Relaxed structures: Fm-3m TiC(100) on Fm-3m LaMg3(111)

15 cells of TiC(100) on 6 of LaMg3(111), with [011] along [1-21]; the film is strained by +3.6% and −0.3% in the plane and −0.6% along its normal. The learned potential PET-MAD placed the film on the substrate, for up to three pairs of terminations. DFT then relaxed up to 6 Å on each side of the interface, with the rest of the substrate held and the rest of the film rigid, and the same atoms of each slab alone.

The interface (90 C, 18 La, 54 Mg and 90 Ti atoms), relaxed in r2SCAN+rVV10:
252
Lattice="0 9.1483 0 -15.8454 0 0 0 0 38.4" pbc="T T F"
Mg -13.2 1.53 6.89
Mg -7.919 1.53 6.89
Mg -2.637 1.53 6.89
Mg -15.841 6.104 6.89
Mg -10.559 6.104 6.89
Mg -5.278 6.104 6.89
Mg -15.84 3.052 8.138
Mg -10.558 3.052 8.138
Mg -5.276 3.052 8.138
Mg -13.199 7.626 8.138
Mg -7.917 7.626 8.138
Mg -2.635 7.626 8.138
Mg -15.841 0.003 8.417
Mg -10.559 0.003 8.417
Mg -5.277 0.003 8.417
Mg -13.2 4.577 8.417
Mg -7.918 4.577 8.417
Mg -2.636 4.577 8.417
La -13.202 1.532 9.973
La -7.921 1.532 9.973
La -2.639 1.532 9.973
La -15.843 6.107 9.973
La -10.562 6.107 9.973
La -5.28 6.107 9.973
Mg -15.84 3.055 11.172
Mg -10.559 3.055 11.172
Mg -5.277 3.055 11.172
Mg -13.2 7.629 11.172
Mg -7.918 7.629 11.172
Mg -2.636 7.629 11.172
Mg -10.564 0 12.154
Mg -5.282 0 12.154
Mg 0 0 12.154
Mg -13.204 4.574 12.154
Mg -7.923 4.574 12.154
Mg -2.641 4.574 12.154
Mg -13.204 1.525 13.232
Mg -7.923 1.525 13.232
Mg -2.641 1.525 13.232
Mg -10.564 6.099 13.232
Mg -5.282 6.099 13.232
Mg 0 6.099 13.232
La -13.185 7.641 14.428
La -7.877 7.61 14.391
La -2.739 7.651 14.44
La -0.012 2.928 14.51
La -10.556 3.049 14.475
La -5.33 3.063 14.497
Mg -13.206 4.547 15.136
Mg -10.5 9.083 15.287
Mg -0.031 8.936 15.495
Mg -2.564 4.621 15.56
Mg -5.433 0.063 15.899
Mg -8.07 4.665 15.855
Mg -2.578 1.409 16.09
Mg -13.137 1.371 16.151
Mg -8.077 1.585 16.247
Mg -15.627 5.952 16.23
Mg -5.344 5.963 16.287
Mg -10.812 6.238 16.462
La -7.765 7.449 18.17
La -15.797 1.421 18.325
La -13.172 4.046 18.294
La -3.535 7.869 18.298
La -10.514 0.767 18.41
La -3.787 3.336 18.367
Mg -13.198 7.543 18.401
Mg -9.81 4.257 18.533
Mg -6.826 4.338 18.595
Mg -0.701 4.522 18.593
Mg -6.602 1.31 18.694
Mg -0.31 7.385 18.656
C -3.622 1.332 20.682
C -13.113 1.356 20.657
C -3.622 4.364 20.734
C -13.112 7.443 20.732
C -6.813 7.427 20.702
C -3.626 7.429 20.721
C -9.944 7.468 20.686
C -9.967 1.327 20.8
C -0.422 1.332 20.778
C -13.117 4.384 20.758
C -9.96 4.376 20.766
C -6.789 4.36 20.798
C -0.432 4.367 20.787
C -0.445 7.43 20.811
C -6.803 1.325 20.855
Ti -8.384 2.826 20.924
Ti -2.008 2.84 20.939
Ti -11.533 2.857 20.94
Ti -14.701 5.904 20.91
Ti -11.519 5.928 20.857
Ti -8.384 5.885 20.916
Ti -5.221 5.89 20.862
Ti -2.049 5.895 20.898
Ti -14.676 8.947 20.937
Ti -5.232 8.962 20.917
Ti -2.007 8.98 20.923
Ti -5.24 2.831 20.98
Ti -14.69 2.868 20.985
Ti -11.56 8.945 20.988
Ti -8.385 8.957 20.961
C -14.707 5.903 22.949
C -11.532 5.912 22.93
C -5.21 5.9 22.925
C -2.043 5.899 22.942
C -5.206 8.945 22.949
Ti -13.124 1.33 23.045
Ti -9.964 1.331 23.019
Ti -6.795 1.319 23.022
Ti -3.618 1.322 23.015
Ti -0.447 1.324 23.018
C -5.208 2.844 22.979
C -2.033 2.848 22.961
C -14.702 2.854 22.978
C -11.544 2.853 22.965
C -8.383 2.852 22.962
Ti -13.113 4.391 23.006
Ti -9.958 4.383 22.998
Ti -6.795 4.38 23.002
Ti -3.623 4.378 22.992
Ti -0.454 4.388 23.006
C -8.38 5.897 22.951
Ti -13.123 7.418 23.009
Ti -9.956 7.417 23.014
Ti -6.79 7.414 22.993
Ti -3.629 7.423 22.985
Ti -0.453 7.421 22.994
C -14.696 8.948 22.96
C -11.554 8.947 22.981
C -8.38 8.942 22.974
C -2.035 8.955 22.95
C -13.127 1.33 25.11
C -9.959 1.326 25.122
C -6.793 1.323 25.121
C -3.619 1.323 25.104
C -0.451 1.325 25.117
Ti -8.377 2.849 25.131
Ti -14.714 2.856 25.141
Ti -11.54 2.857 25.138
Ti -5.207 2.852 25.135
Ti -2.036 2.853 25.133
C -13.124 4.38 25.114
C -9.962 4.375 25.109
C -6.79 4.376 25.11
C -3.621 4.377 25.108
C -0.452 4.375 25.109
Ti -14.713 5.901 25.127
Ti -11.543 5.896 25.128
Ti -8.37 5.897 25.129
Ti -5.205 5.899 25.122
Ti -2.041 5.902 25.121
C -13.128 7.422 25.11
C -9.96 7.425 25.106
C -6.787 7.422 25.106
C -3.623 7.422 25.104
C -0.454 7.426 25.109
Ti -14.719 8.944 25.135
Ti -11.54 8.945 25.142
Ti -8.373 8.946 25.137
Ti -5.207 8.942 25.129
Ti -2.035 8.946 25.128
Ti -13.129 1.327 27.265
Ti -9.96 1.327 27.265
Ti -6.791 1.327 27.265
Ti -3.622 1.327 27.265
Ti -0.452 1.327 27.265
C -14.712 2.848 27.272
C -11.543 2.848 27.272
C -8.374 2.848 27.272
C -5.205 2.848 27.272
C -2.036 2.848 27.272
Ti -13.129 4.376 27.265
Ti -9.96 4.376 27.265
Ti -6.791 4.376 27.265
Ti -3.622 4.376 27.265
Ti -0.452 4.376 27.265
C -14.712 5.897 27.272
C -11.543 5.897 27.272
C -8.374 5.897 27.272
C -5.205 5.897 27.272
C -2.036 5.897 27.272
Ti -13.129 7.426 27.265
Ti -9.96 7.426 27.265
Ti -6.791 7.426 27.265
Ti -3.622 7.426 27.265
Ti -0.452 7.426 27.265
C -14.712 8.947 27.272
C -11.543 8.947 27.272
C -8.374 8.947 27.272
C -5.205 8.947 27.272
C -2.036 8.947 27.272
C -13.129 1.323 29.411
C -9.96 1.323 29.411
C -6.791 1.323 29.411
C -3.622 1.323 29.411
C -0.453 1.323 29.411
Ti -14.713 2.852 29.397
Ti -11.543 2.852 29.397
Ti -8.374 2.852 29.397
Ti -5.205 2.852 29.397
Ti -2.036 2.852 29.397
C -13.129 4.373 29.411
C -9.96 4.373 29.411
C -6.791 4.373 29.411
C -3.622 4.373 29.411
C -0.453 4.373 29.411
Ti -14.713 5.901 29.397
Ti -11.543 5.901 29.397
Ti -8.374 5.901 29.397
Ti -5.205 5.901 29.397
Ti -2.036 5.901 29.397
C -13.129 7.422 29.411
C -9.96 7.422 29.411
C -6.791 7.422 29.411
C -3.622 7.422 29.411
C -0.453 7.422 29.411
Ti -14.713 8.95 29.397
Ti -11.543 8.95 29.397
Ti -8.374 8.95 29.397
Ti -5.205 8.95 29.397
Ti -2.036 8.95 29.397
Ti -13.128 1.325 31.469
Ti -9.959 1.325 31.469
Ti -6.79 1.325 31.469
Ti -3.621 1.325 31.469
Ti -0.452 1.325 31.469
Ti -13.128 4.375 31.469
Ti -9.959 4.375 31.469
Ti -6.79 4.375 31.469
Ti -3.621 4.375 31.469
Ti -0.452 4.375 31.469
Ti -13.128 7.424 31.469
Ti -9.959 7.424 31.469
Ti -6.79 7.424 31.469
Ti -3.621 7.424 31.469
Ti -0.452 7.424 31.469
C -14.713 2.849 31.564
C -11.543 2.849 31.564
C -8.374 2.849 31.564
C -5.205 2.849 31.564
C -2.036 2.849 31.564
C -14.713 5.898 31.564
C -11.543 5.898 31.564
C -8.374 5.898 31.564
C -5.205 5.898 31.564
C -2.036 5.898 31.564
C -14.713 8.947 31.564
C -11.543 8.947 31.564
C -8.374 8.947 31.564
C -5.205 8.947 31.564
C -2.036 8.947 31.564

The strained slab of Fm-3m TiC(100) alone (90 C and 90 Ti atoms), relaxed in r2SCAN+rVV10:
180
Lattice="0 9.1483 0 -15.8454 0 0 0 0 24" pbc="T T F"
C -15.095 2.517 6.622
C -11.925 2.517 6.622
C -8.756 2.517 6.622
C -5.587 2.517 6.622
C -2.418 2.517 6.622
C -15.095 5.566 6.622
C -11.925 5.566 6.622
C -8.756 5.566 6.622
C -5.587 5.566 6.622
C -2.418 5.566 6.622
C -15.095 8.616 6.622
C -11.925 8.616 6.622
C -8.756 8.616 6.622
C -5.587 8.616 6.622
C -2.418 8.616 6.622
Ti -13.509 0.993 6.715
Ti -10.34 0.993 6.715
Ti -7.171 0.993 6.715
Ti -4.002 0.993 6.715
Ti -0.833 0.993 6.715
Ti -13.509 4.042 6.715
Ti -10.34 4.042 6.715
Ti -7.171 4.042 6.715
Ti -4.002 4.042 6.715
Ti -0.833 4.042 6.715
Ti -13.509 7.091 6.715
Ti -10.34 7.091 6.715
Ti -7.171 7.091 6.715
Ti -4.002 7.091 6.715
Ti -0.833 7.091 6.715
C -13.51 0.992 8.772
C -10.341 0.992 8.772
C -7.171 0.992 8.772
C -4.003 0.992 8.772
C -0.833 0.992 8.772
Ti -15.094 2.518 8.795
Ti -11.925 2.518 8.795
Ti -8.756 2.518 8.795
Ti -5.587 2.518 8.795
Ti -2.418 2.518 8.795
C -13.51 4.042 8.772
C -10.341 4.042 8.772
C -7.171 4.042 8.772
C -4.003 4.042 8.772
C -0.833 4.042 8.772
Ti -15.094 5.567 8.795
Ti -11.925 5.567 8.795
Ti -8.756 5.567 8.795
Ti -5.587 5.567 8.795
Ti -2.418 5.567 8.795
C -13.51 7.091 8.772
C -10.341 7.091 8.772
C -7.171 7.091 8.772
C -4.003 7.091 8.772
C -0.833 7.091 8.772
Ti -15.094 8.617 8.795
Ti -11.925 8.617 8.795
Ti -8.756 8.617 8.795
Ti -5.587 8.617 8.795
Ti -2.418 8.617 8.795
Ti -13.509 0.993 10.93
Ti -10.341 0.993 10.93
Ti -7.171 0.993 10.93
Ti -4.002 0.993 10.93
Ti -0.833 0.993 10.93
C -15.094 2.517 10.917
C -11.925 2.517 10.917
C -8.756 2.517 10.917
C -5.587 2.517 10.917
C -2.418 2.517 10.917
Ti -13.509 4.042 10.93
Ti -10.341 4.042 10.93
Ti -7.171 4.042 10.93
Ti -4.002 4.042 10.93
Ti -0.833 4.042 10.93
C -15.094 5.566 10.917
C -11.925 5.566 10.917
C -8.756 5.566 10.917
C -5.587 5.566 10.917
C -2.418 5.566 10.917
Ti -13.509 7.092 10.93
Ti -10.341 7.092 10.93
Ti -7.171 7.092 10.93
Ti -4.002 7.092 10.93
Ti -0.833 7.092 10.93
C -15.094 8.616 10.917
C -11.925 8.616 10.917
C -8.756 8.616 10.917
C -5.587 8.616 10.917
C -2.418 8.616 10.917
C -13.509 0.99 13.078
C -10.34 0.99 13.078
C -7.171 0.99 13.078
C -4.002 0.99 13.078
C -0.833 0.99 13.078
Ti -15.094 2.519 13.071
Ti -11.925 2.519 13.071
Ti -8.756 2.519 13.071
Ti -5.587 2.519 13.071
Ti -2.418 2.519 13.071
C -13.509 4.04 13.078
C -10.34 4.04 13.078
C -7.171 4.04 13.078
C -4.002 4.04 13.078
C -0.833 4.04 13.078
Ti -15.094 5.568 13.071
Ti -11.925 5.568 13.071
Ti -8.756 5.568 13.071
Ti -5.587 5.568 13.071
Ti -2.418 5.568 13.071
C -13.509 7.089 13.078
C -10.34 7.089 13.078
C -7.171 7.089 13.078
C -4.002 7.089 13.078
C -0.833 7.089 13.078
Ti -15.094 8.618 13.071
Ti -11.925 8.618 13.071
Ti -8.756 8.618 13.071
Ti -5.587 8.618 13.071
Ti -2.418 8.618 13.071
Ti -13.509 0.994 15.203
Ti -10.34 0.994 15.203
Ti -7.171 0.994 15.203
Ti -4.002 0.994 15.203
Ti -0.833 0.994 15.203
C -15.095 2.515 15.216
C -11.926 2.515 15.216
C -8.757 2.515 15.216
C -5.588 2.515 15.216
C -2.419 2.515 15.216
Ti -13.509 4.043 15.203
Ti -10.34 4.043 15.203
Ti -7.171 4.043 15.203
Ti -4.002 4.043 15.203
Ti -0.833 4.043 15.203
C -15.095 5.565 15.216
C -11.926 5.565 15.216
C -8.757 5.565 15.216
C -5.588 5.565 15.216
C -2.419 5.565 15.216
Ti -13.509 7.093 15.203
Ti -10.34 7.093 15.203
Ti -7.171 7.093 15.203
Ti -4.002 7.093 15.203
Ti -0.833 7.093 15.203
C -15.095 8.614 15.216
C -11.926 8.614 15.216
C -8.757 8.614 15.216
C -5.588 8.614 15.216
C -2.419 8.614 15.216
Ti -15.094 2.517 17.275
Ti -11.925 2.517 17.275
Ti -8.756 2.517 17.275
Ti -5.587 2.517 17.275
Ti -2.418 2.517 17.275
Ti -15.094 5.567 17.275
Ti -11.925 5.567 17.275
Ti -8.756 5.567 17.275
Ti -5.587 5.567 17.275
Ti -2.418 5.567 17.275
Ti -15.094 8.616 17.275
Ti -11.925 8.616 17.275
Ti -8.756 8.616 17.275
Ti -5.587 8.616 17.275
Ti -2.418 8.616 17.275
C -13.509 0.991 17.37
C -10.34 0.991 17.37
C -7.171 0.991 17.37
C -4.002 0.991 17.37
C -0.833 0.991 17.37
C -13.509 4.04 17.37
C -10.34 4.04 17.37
C -7.171 4.04 17.37
C -4.002 4.04 17.37
C -0.833 4.04 17.37
C -13.509 7.09 17.37
C -10.34 7.09 17.37
C -7.171 7.09 17.37
C -4.002 7.09 17.37
C -0.833 7.09 17.37

The interface (90 C, 18 La, 54 Mg and 90 Ti atoms), relaxed in r2SCAN+rVV10:
252
Lattice="0 9.1483 0 -15.8454 0 0 0 0 38.4" pbc="T T F"
Mg -10.562 3.056 7.07
Mg -5.28 3.056 7.07
Mg 0.001 3.056 7.07
Mg -13.203 7.63 7.07
Mg -7.921 7.63 7.07
Mg -2.64 7.63 7.07
Mg -10.562 0.007 7.635
Mg -5.28 0.007 7.635
Mg 0.001 0.007 7.635
Mg -13.203 4.581 7.635
Mg -7.921 4.581 7.635
Mg -2.639 4.581 7.635
La -13.203 1.533 8.805
La -7.921 1.533 8.805
La -2.64 1.533 8.805
La -10.562 6.107 8.805
La -5.281 6.107 8.805
La 0.001 6.107 8.805
Mg -15.842 3.056 10.028
Mg -10.561 3.056 10.028
Mg -5.279 3.056 10.028
Mg -13.202 7.63 10.028
Mg -7.92 7.63 10.028
Mg -2.638 7.63 10.028
Mg -10.562 0.001 11.002
Mg -5.28 0.001 11.002
Mg 0.001 0.001 11.002
Mg -13.203 4.575 11.002
Mg -7.921 4.575 11.002
Mg -2.64 4.575 11.002
Mg -13.204 1.525 12.089
Mg -7.923 1.525 12.089
Mg -2.641 1.525 12.089
Mg -10.564 6.099 12.089
Mg -5.282 6.099 12.089
Mg 0 6.099 12.089
La -10.564 3.049 13.167
La -5.282 3.049 13.167
La 0 3.049 13.167
La -13.204 7.624 13.167
La -7.923 7.624 13.167
La -2.641 7.624 13.167
Mg -0.005 0.015 14.431
Mg -2.637 4.57 14.452
Mg -5.241 9.133 14.459
Mg -13.235 4.55 14.556
Mg -10.575 9.113 14.56
Mg -7.887 4.554 14.886
Mg -7.804 1.335 15.243
Mg -2.608 1.623 15.268
Mg -10.513 6.115 15.298
Mg -5.138 6.138 15.285
Mg -0.18 6.15 15.251
Mg -13.348 1.566 15.356
Mg -10.341 2.654 16.274
Mg -0.169 3.241 16.302
Mg -13.446 7.158 16.285
Mg -7.706 7.395 16.282
Mg -2.783 7.99 16.256
Mg -4.897 3.259 16.474
La -2.536 5.342 17.92
La -0.005 8.764 17.88
La -5.269 0.064 17.987
La -11.825 0.041 18.098
La -12.105 4.61 18.068
La -7.768 2.946 18.239
Mg -2.333 2.079 18.415
Mg -15.141 5.572 18.409
Mg -5.823 5.806 18.354
Mg -9.063 5.924 18.376
Mg -8.575 8.907 18.502
Mg -14.741 2.55 18.601
C -11.937 2.539 20.476
C -5.629 2.515 20.531
C -11.93 5.567 20.504
C -2.436 5.57 20.469
C -15.119 8.634 20.489
C -11.929 8.646 20.521
C -5.567 8.646 20.526
C -2.414 8.647 20.511
C -8.726 2.539 20.599
C -2.435 2.526 20.575
C -15.107 5.575 20.604
C -8.748 5.577 20.561
C -5.597 5.587 20.566
Ti -13.527 7.103 20.646
C -8.768 8.643 20.631
Ti -13.53 1.017 20.743
Ti -10.304 1.058 20.732
C -15.11 2.532 20.691
Ti -4.058 4.025 20.672
Ti -0.838 4.035 20.727
Ti -10.31 4.053 20.71
Ti -10.367 7.127 20.697
Ti -7.181 7.128 20.704
Ti -3.998 7.115 20.666
Ti -0.858 7.091 20.693
Ti -7.154 1.012 20.772
Ti -3.995 1.008 20.765
Ti -0.839 1.007 20.755
Ti -13.537 4.048 20.775
Ti -7.157 4.088 20.816
C -4.017 4.052 22.734
C -13.519 7.11 22.72
C -10.356 7.109 22.738
C -7.173 7.113 22.748
C -4 7.105 22.729
C -0.848 7.1 22.738
C -13.513 1.004 22.76
C -10.344 1.022 22.759
C -7.166 1.007 22.785
C -4.001 1.007 22.769
C -0.844 0.999 22.771
Ti -15.103 2.527 22.823
Ti -11.922 2.538 22.817
Ti -8.759 2.54 22.82
Ti -5.584 2.533 22.829
Ti -2.434 2.539 22.808
C -13.511 4.056 22.779
C -10.344 4.061 22.75
C -7.168 4.073 22.793
C -0.854 4.059 22.754
Ti -15.104 5.592 22.792
Ti -11.931 5.587 22.789
Ti -8.77 5.601 22.806
Ti -5.577 5.597 22.796
Ti -2.434 5.578 22.788
Ti -15.101 8.617 22.793
Ti -11.94 8.632 22.788
Ti -8.763 8.632 22.802
Ti -5.585 8.623 22.805
Ti -2.419 8.62 22.81
Ti -13.516 1.003 24.931
Ti -10.344 1.006 24.929
Ti -7.176 1.006 24.937
Ti -4.005 1.003 24.937
Ti -0.837 1.006 24.933
C -15.103 2.531 24.924
C -11.931 2.534 24.904
C -8.761 2.535 24.92
C -5.589 2.534 24.912
C -2.424 2.534 24.912
Ti -13.517 4.061 24.933
Ti -10.344 4.064 24.931
Ti -7.176 4.064 24.939
Ti -4.005 4.061 24.927
Ti -0.841 4.058 24.93
C -15.101 5.583 24.907
C -11.931 5.587 24.904
C -8.764 5.586 24.907
C -5.586 5.587 24.909
C -2.426 5.581 24.9
Ti -13.515 7.107 24.919
Ti -10.351 7.111 24.925
Ti -7.177 7.111 24.925
Ti -4.008 7.103 24.926
Ti -0.837 7.1 24.923
C -15.097 8.628 24.902
C -11.932 8.63 24.905
C -8.765 8.633 24.914
C -5.588 8.63 24.91
C -2.424 8.628 24.903
C -13.514 1.006 27.07
C -10.345 1.006 27.07
C -7.176 1.006 27.07
C -4.007 1.006 27.07
C -0.838 1.006 27.07
Ti -15.1 2.535 27.063
Ti -11.931 2.535 27.063
Ti -8.762 2.535 27.063
Ti -5.593 2.535 27.063
Ti -2.424 2.535 27.063
C -13.514 4.056 27.07
C -10.345 4.056 27.07
C -7.176 4.056 27.07
C -4.007 4.056 27.07
C -0.838 4.056 27.07
Ti -15.1 5.584 27.063
Ti -11.931 5.584 27.063
Ti -8.762 5.584 27.063
Ti -5.593 5.584 27.063
Ti -2.424 5.584 27.063
C -13.514 7.105 27.07
C -10.345 7.105 27.07
C -7.176 7.105 27.07
C -4.007 7.105 27.07
C -0.838 7.105 27.07
Ti -15.1 8.634 27.063
Ti -11.931 8.634 27.063
Ti -8.762 8.634 27.063
Ti -5.593 8.634 27.063
Ti -2.424 8.634 27.063
Ti -13.515 1.01 29.195
Ti -10.345 1.01 29.195
Ti -7.176 1.01 29.195
Ti -4.007 1.01 29.195
Ti -0.838 1.01 29.195
C -15.101 2.531 29.209
C -11.932 2.531 29.209
C -8.762 2.531 29.209
C -5.593 2.531 29.209
C -2.424 2.531 29.209
Ti -13.515 4.059 29.195
Ti -10.345 4.059 29.195
Ti -7.176 4.059 29.195
Ti -4.007 4.059 29.195
Ti -0.838 4.059 29.195
C -15.101 5.581 29.209
C -11.932 5.581 29.209
C -8.762 5.581 29.209
C -5.593 5.581 29.209
C -2.424 5.581 29.209
Ti -13.515 7.109 29.195
Ti -10.345 7.109 29.195
Ti -7.176 7.109 29.195
Ti -4.007 7.109 29.195
Ti -0.838 7.109 29.195
C -15.101 8.63 29.209
C -11.932 8.63 29.209
C -8.762 8.63 29.209
C -5.593 8.63 29.209
C -2.424 8.63 29.209
Ti -15.1 2.533 31.267
Ti -11.93 2.533 31.267
Ti -8.761 2.533 31.267
Ti -5.592 2.533 31.267
Ti -2.423 2.533 31.267
Ti -15.1 5.583 31.267
Ti -11.93 5.583 31.267
Ti -8.761 5.583 31.267
Ti -5.592 5.583 31.267
Ti -2.423 5.583 31.267
Ti -15.1 8.632 31.267
Ti -11.93 8.632 31.267
Ti -8.761 8.632 31.267
Ti -5.592 8.632 31.267
Ti -2.423 8.632 31.267
C -13.515 1.007 31.362
C -10.346 1.007 31.362
C -7.176 1.007 31.362
C -4.008 1.007 31.362
C -0.838 1.007 31.362
C -13.515 4.056 31.362
C -10.346 4.056 31.362
C -7.176 4.056 31.362
C -4.008 4.056 31.362
C -0.838 4.056 31.362
C -13.515 7.106 31.362
C -10.346 7.106 31.362
C -7.176 7.106 31.362
C -4.008 7.106 31.362
C -0.838 7.106 31.362

The interface (90 C, 18 La, 54 Mg and 90 Ti atoms), relaxed in r2SCAN+rVV10:
252
Lattice="0 9.1483 0 -15.8454 0 0 0 0 38.4" pbc="T T F"
La -10.562 0.008 6.968
La -5.281 0.008 6.968
La 0.001 0.008 6.968
La -13.203 4.582 6.968
La -7.922 4.582 6.968
La -2.64 4.582 6.968
Mg -13.2 1.53 8.138
Mg -7.919 1.53 8.138
Mg -2.637 1.53 8.138
Mg -15.841 6.105 8.138
Mg -10.56 6.105 8.138
Mg -5.278 6.105 8.138
Mg -10.565 3.053 9.074
Mg -5.283 3.053 9.074
Mg -0.001 3.053 9.074
Mg -13.206 7.627 9.074
Mg -7.924 7.627 9.074
Mg -2.642 7.627 9.074
Mg -10.563 0.002 10.165
Mg -5.281 0.002 10.165
Mg 0.001 0.002 10.165
Mg -13.204 4.577 10.165
Mg -7.922 4.577 10.165
Mg -2.64 4.577 10.165
La -13.206 1.527 11.289
La -7.924 1.527 11.289
La -2.642 1.527 11.289
La -10.565 6.101 11.289
La -5.283 6.101 11.289
La -0.001 6.101 11.289
Mg -10.564 3.049 12.326
Mg -5.282 3.049 12.326
Mg 0 3.049 12.326
Mg -13.204 7.624 12.326
Mg -7.923 7.624 12.326
Mg -2.641 7.624 12.326
Mg -10.564 0 13.404
Mg -5.282 0 13.404
Mg 0 0 13.404
Mg -13.204 4.574 13.404
Mg -7.923 4.574 13.404
Mg -2.641 4.574 13.404
Mg -15.782 6.204 14.311
Mg -7.892 1.436 14.43
Mg -5.437 5.991 14.359
Mg -2.695 1.356 14.525
Mg -13.206 1.76 14.536
Mg -10.639 6.08 14.491
La -10.359 3.017 15.644
La -5.375 3.028 15.626
La -0.17 2.974 15.609
La -3.01 7.428 15.637
La -13.04 7.964 15.616
La -7.9 7.6 15.657
Mg -13.173 4.793 16.353
Mg -0.222 8.863 16.464
Mg -0.215 5.94 16.957
Mg -8.201 1.175 18.318
Mg -11.36 0.913 18.417
Mg -14.439 1.164 18.414
Mg -1.95 1.242 18.376
Mg -8.23 4.259 18.412
Mg -2.076 4.27 18.447
Mg -11.228 7.017 18.417
Mg -5.139 7.126 18.44
Mg -5.056 1.01 18.461
Mg -11.4 3.992 18.614
Mg -14.708 4.106 18.642
Mg -5.111 4.13 18.62
Mg -14.302 7.307 18.613
Mg -8.224 7.264 18.714
Mg -1.974 7.367 18.661
C -8.231 1.11 20.639
C -1.904 1.115 20.649
C -14.566 1.116 20.668
C -11.393 1.105 20.665
C -5.072 1.108 20.681
C -14.574 4.167 20.748
C -11.406 4.153 20.74
C -8.231 4.167 20.672
C -5.073 4.163 20.747
C -1.911 4.178 20.677
C -14.558 7.221 20.737
C -11.382 7.194 20.674
C -5.08 7.206 20.687
Ti -12.989 2.633 20.841
Ti -9.808 2.623 20.803
Ti -6.656 2.635 20.811
Ti -3.488 2.643 20.818
Ti -0.327 2.635 20.81
Ti -12.976 5.679 20.849
Ti -9.813 5.677 20.849
Ti -3.494 5.696 20.841
Ti -0.316 5.704 20.826
C -8.234 7.213 20.796
C -1.895 7.227 20.761
Ti -12.966 8.741 20.821
Ti -9.811 8.729 20.836
Ti -6.652 8.738 20.835
Ti -3.494 8.746 20.827
Ti -0.303 8.747 20.833
Ti -6.657 5.686 20.856
Ti -14.573 1.115 22.908
Ti -11.398 1.109 22.912
Ti -8.234 1.118 22.912
Ti -5.071 1.114 22.91
Ti -1.902 1.121 22.907
C -12.99 2.631 22.864
C -9.812 2.63 22.856
C -6.658 2.634 22.858
C -3.481 2.638 22.857
C -0.321 2.638 22.855
Ti -14.583 4.162 22.913
Ti -11.398 4.155 22.918
Ti -8.236 4.152 22.916
Ti -5.071 4.162 22.916
Ti -1.9 4.164 22.908
C -12.984 5.688 22.872
C -9.821 5.68 22.876
C -6.651 5.684 22.879
C -3.487 5.691 22.87
C -0.315 5.69 22.864
Ti -14.567 7.217 22.913
Ti -11.403 7.212 22.92
Ti -8.235 7.212 22.928
Ti -5.069 7.217 22.921
Ti -1.9 7.218 22.914
C -12.981 8.74 22.864
C -9.822 8.739 22.866
C -6.649 8.743 22.869
C -3.489 8.745 22.863
C -0.31 8.747 22.859
C -14.575 1.115 25.017
C -11.405 1.115 25.019
C -8.237 1.113 25.017
C -5.068 1.117 25.02
C -1.9 1.115 25.015
Ti -12.99 2.638 25.04
Ti -9.821 2.636 25.038
Ti -6.651 2.638 25.038
Ti -3.485 2.64 25.038
Ti -0.315 2.639 25.034
C -14.575 4.163 25.024
C -11.407 4.16 25.026
C -8.236 4.162 25.021
C -5.067 4.161 25.027
C -1.901 4.165 25.017
Ti -12.991 5.686 25.04
Ti -9.821 5.686 25.043
Ti -6.652 5.687 25.043
Ti -3.482 5.688 25.04
Ti -0.315 5.69 25.038
C -14.575 7.215 25.023
C -11.404 7.212 25.02
C -8.238 7.214 25.035
C -5.068 7.214 25.021
C -1.897 7.217 25.027
Ti -12.991 8.739 25.037
Ti -9.819 8.737 25.042
Ti -6.653 8.739 25.041
Ti -3.482 8.741 25.038
Ti -0.315 8.738 25.038
Ti -14.575 1.116 27.174
Ti -11.406 1.116 27.174
Ti -8.237 1.116 27.174
Ti -5.068 1.116 27.174
Ti -1.899 1.116 27.174
C -12.99 2.637 27.182
C -9.821 2.637 27.182
C -6.652 2.637 27.182
C -3.482 2.637 27.182
C -0.314 2.637 27.182
Ti -14.575 4.165 27.174
Ti -11.406 4.165 27.174
Ti -8.237 4.165 27.174
Ti -5.068 4.165 27.174
Ti -1.899 4.165 27.174
C -12.99 5.686 27.182
C -9.821 5.686 27.182
C -6.652 5.686 27.182
C -3.482 5.686 27.182
C -0.314 5.686 27.182
Ti -14.575 7.215 27.174
Ti -11.406 7.215 27.174
Ti -8.237 7.215 27.174
Ti -5.068 7.215 27.174
Ti -1.899 7.215 27.174
C -12.99 8.736 27.182
C -9.821 8.736 27.182
C -6.652 8.736 27.182
C -3.482 8.736 27.182
C -0.314 8.736 27.182
C -14.576 1.113 29.32
C -11.407 1.113 29.32
C -8.238 1.113 29.32
C -5.069 1.113 29.32
C -1.9 1.113 29.32
Ti -12.99 2.641 29.306
Ti -9.821 2.641 29.306
Ti -6.652 2.641 29.306
Ti -3.483 2.641 29.306
Ti -0.314 2.641 29.306
C -14.576 4.162 29.32
C -11.407 4.162 29.32
C -8.238 4.162 29.32
C -5.069 4.162 29.32
C -1.9 4.162 29.32
Ti -12.99 5.69 29.306
Ti -9.821 5.69 29.306
Ti -6.652 5.69 29.306
Ti -3.483 5.69 29.306
Ti -0.314 5.69 29.306
C -14.576 7.212 29.32
C -11.407 7.212 29.32
C -8.238 7.212 29.32
C -5.069 7.212 29.32
C -1.9 7.212 29.32
Ti -12.99 8.739 29.306
Ti -9.821 8.739 29.306
Ti -6.652 8.739 29.306
Ti -3.483 8.739 29.306
Ti -0.314 8.739 29.306
Ti -14.575 1.115 31.378
Ti -11.406 1.115 31.378
Ti -8.237 1.115 31.378
Ti -5.068 1.115 31.378
Ti -1.899 1.115 31.378
Ti -14.575 4.164 31.378
Ti -11.406 4.164 31.378
Ti -8.237 4.164 31.378
Ti -5.068 4.164 31.378
Ti -1.899 4.164 31.378
Ti -14.575 7.213 31.378
Ti -11.406 7.213 31.378
Ti -8.237 7.213 31.378
Ti -5.068 7.213 31.378
Ti -1.899 7.213 31.378
C -12.99 2.638 31.473
C -9.821 2.638 31.473
C -6.652 2.638 31.473
C -3.483 2.638 31.473
C -0.314 2.638 31.473
C -12.99 5.687 31.473
C -9.821 5.687 31.473
C -6.652 5.687 31.473
C -3.483 5.687 31.473
C -0.314 5.687 31.473
C -12.99 8.737 31.473
C -9.821 8.737 31.473
C -6.652 8.737 31.473
C -3.483 8.737 31.473
C -0.314 8.737 31.473
